Relaxed point defects in AgZnGaTe3 (Cm)

Each is one defect in a periodic cell, named by the atoms that it adds and removes. Nearby atoms may have rearranged, and its site needn't be the most stable one. Unless it was free, the lattice is the bulk crystal's, which may come from another functional.

One interstitial S atom (Ag8Ga8STe24Zn8, charge -2), relaxed in r2SCAN+rVV10:
49
Lattice="2.6803 8.6508 -5.662 2.6803 -8.6508 -5.662 -11.7948 0 -5.6093" pbc="T T T"
Ag -6.506 0.077 -16.621
Te -5.231 -0.487 -14.259
Ga -5.55 2.153 -13.356
Ga 1.317 0.018 -13.062
Ga -6.089 -2.451 -12.946
Te -8.197 2.177 -12.853
Te -1.243 0.017 -12.763
Te -8.3 -6.477 -12.605
Ag -9.054 0.064 -11.329
Ag -9.052 4.29 -11.328
Ag -2.035 -2.17 -11.237
Ag -1.902 2.17 -11.175
Ag -9.18 -4.38 -10.954
Te 2.56 0.022 -10.759
Te -4.632 2.18 -10.842
Te -4.72 -2.349 -10.707
Te -4.718 6.713 -10.702
Zn -5.223 -0.04 -9.49
Zn -5.228 4.398 -9.48
Zn -5.185 -8.298 -9.382
Zn 2.063 -2.205 -9.425
S -6.608 -6.478 -9.344
Zn -5.244 -4.611 -9.348
Zn 2.06 2.176 -9.307
Te -0.555 -2.211 -8.887
Te -0.45 -6.477 -8.78
Te -7.823 0.108 -8.845
Te -0.531 2.171 -8.806
Te -7.826 4.253 -8.846
Te -7.92 -3.826 -8.586
Ga -1.264 -0.038 -7.456
Ga -1.259 4.382 -7.459
Ga -1.371 -4.323 -7.413
Ga -8.756 -1.839 -7.284
Ga -8.368 2.182 -7.311
Te -3.817 -0.096 -7.238
Te -3.812 4.443 -7.234
Te -3.927 -4.317 -7.089
Te 3.144 -2.303 -7.076
Ag -3.898 2.172 -5.746
Ag -4.714 -2.13 -5.567
Te -6.626 2.201 -5.395
Te 0.013 0.039 -5.157
Te 0.014 4.301 -5.158
Te -0.119 -4.331 -5.111
Zn -0.608 -2.111 -3.762
Zn -0.476 2.169 -3.605
Te -3.226 -2.092 -3.221
Te 0.476 -2.001 -1.417

One interstitial S atom (Ag8Ga8STe24Zn8), relaxed in r2SCAN+rVV10:
49
Lattice="2.6803 8.6508 -5.662 2.6803 -8.6508 -5.662 -11.7948 0 -5.6093" pbc="T T T"
Te -5.114 -0.101 -14.512
Ga 1.387 0.009 -13.158
S -4.489 3.484 -13.197
Ga -5.811 -2.196 -13.074
Te -1.165 0.048 -12.878
Ga -5.907 1.797 -12.835
Ag -1.648 -2.12 -11.307
Ag -9.118 -0.022 -11.208
Ag -1.88 2.147 -11.24
Ag -9.085 4.306 -11.181
Te -4.364 -2.063 -10.887
Te 2.64 -0.015 -10.857
Te -4.629 6.428 -10.88
Te -4.639 -6.48 -10.756
Te -4.563 1.938 -10.54
Zn -5.029 -4.18 -9.528
Zn 2.092 -2.169 -9.453
Te -7.708 -3.713 -9.374
Zn 2.064 2.107 -9.422
Zn -5.138 4.252 -9.44
Zn -5.195 8.577 -9.444
Zn -5.134 -0.193 -9.185
Te -0.51 -6.478 -8.879
Te -0.491 -2.16 -8.836
Te -7.743 0.159 -8.831
Te -0.528 2.135 -8.839
Te -7.727 4.338 -8.814
Te -0.533 6.447 -8.823
Ga -1.307 -4.328 -7.474
Ga -8.556 -1.987 -7.534
Ga -1.298 -0.019 -7.424
Ga -8.518 2.248 -7.4
Ga -1.294 4.285 -7.421
Te -3.854 -4.348 -7.197
Te 3.405 -2.146 -7.199
Te 3.354 2.143 -7.154
Te -3.857 4.304 -7.156
Te -3.838 -0.078 -6.966
Ag 2.486 -4.403 -5.904
Ag -4.613 2.177 -5.576
Ag 2.659 8.553 -5.627
Ag -4.583 -2.294 -5.523
Te -0.113 -4.356 -5.148
Te -0.024 -0.034 -5.143
Te -0.003 4.3 -5.147
Zn -0.632 -2.18 -3.752
Zn -0.6 2.139 -3.769
Te 0.706 -2.228 -1.532
Te 0.711 2.06 -1.527
